Relaxed point defects in CdZn4Te5 (I-4)

Each is one defect in a periodic cell, named by the atoms that it adds and removes. Nearby atoms may have rearranged, and its site needn't be the most stable one. Unless it was free, the lattice is the bulk crystal's, which may come from another functional.

One Te vacancy (Cd6Te29Zn24), relaxed in r2SCAN+rVV10:
59
Lattice="4.8703 4.8703 9.2606 -4.8703 -4.8703 9.2606 9.7406 -9.7406 18.5212" pbc="T T T"
Te 0.984 -2.043 4.569
Cd 0.016 -0.013 6.275
Te 3.813 -2.852 7.654
Te 2.036 1.031 7.889
Cd 4.874 -4.881 9.286
Zn 2.821 -1.054 9.322
Zn -1.496 -3.257 9.436
Cd -3.89 -4.423 9.689
Te 0.78 -2.165 10.662
Te 4.795 -0.031 10.809
Zn 1.883 -3.882 12.303
Cd 0.065 -0.013 12.311
Zn 3.845 1.96 12.29
Zn 5.828 -1.91 12.355
Zn -1.74 -6.188 12.602
Te 5.953 -6.921 13.834
Te 3.815 -2.857 13.774
Te 0.008 -4.835 13.941
Te 2.048 1.042 13.986
Cd 4.865 -4.871 15.425
Zn 2.934 -1.017 15.437
Zn 0.964 -6.794 15.483
Zn 6.737 0.948 15.491
Zn -0.954 -2.935 15.562
Te 8.847 -7.828 17.011
Te 0.993 -1.892 16.985
Te 4.81 -0.015 17.011
Te 2.832 -5.88 17.091
Te 6.925 -3.864 17.06
Zn 3.915 -7.814 18.539
Zn 7.855 -5.899 18.463
Zn 1.796 -3.882 18.479
Zn 5.856 -1.918 18.496
Te 3.821 -2.871 19.935
Te 5.925 -6.894 19.98
Te 9.762 -4.827 20.028
Te 2.042 -8.709 20.17
Te 7.7 -1.047 20.175
Zn 6.83 -8.835 21.535
Zn 2.984 -10.71 21.613
Cd 4.87 -4.889 21.627
Zn 8.797 -2.942 21.65
Zn 10.536 -6.424 21.891
Te 4.915 -9.738 23.129
Te 8.697 -7.744 23.107
Te 2.819 -5.894 23.268
Te 6.909 -3.843 23.27
Zn 5.809 -11.643 24.724
Zn 3.927 -7.836 24.682
Zn 7.849 -5.827 24.744
Zn 11.758 -3.881 24.777
Te 5.916 -6.91 26.166
Te 9.787 -4.85 26.26
Te 7.709 -10.833 26.376
Zn 6.902 -8.764 27.772
Zn 10.889 -6.669 27.854
Te 8.821 -7.66 29.232
Te 12.913 -5.74 29.306
Te 7.77 -10.772 32.529
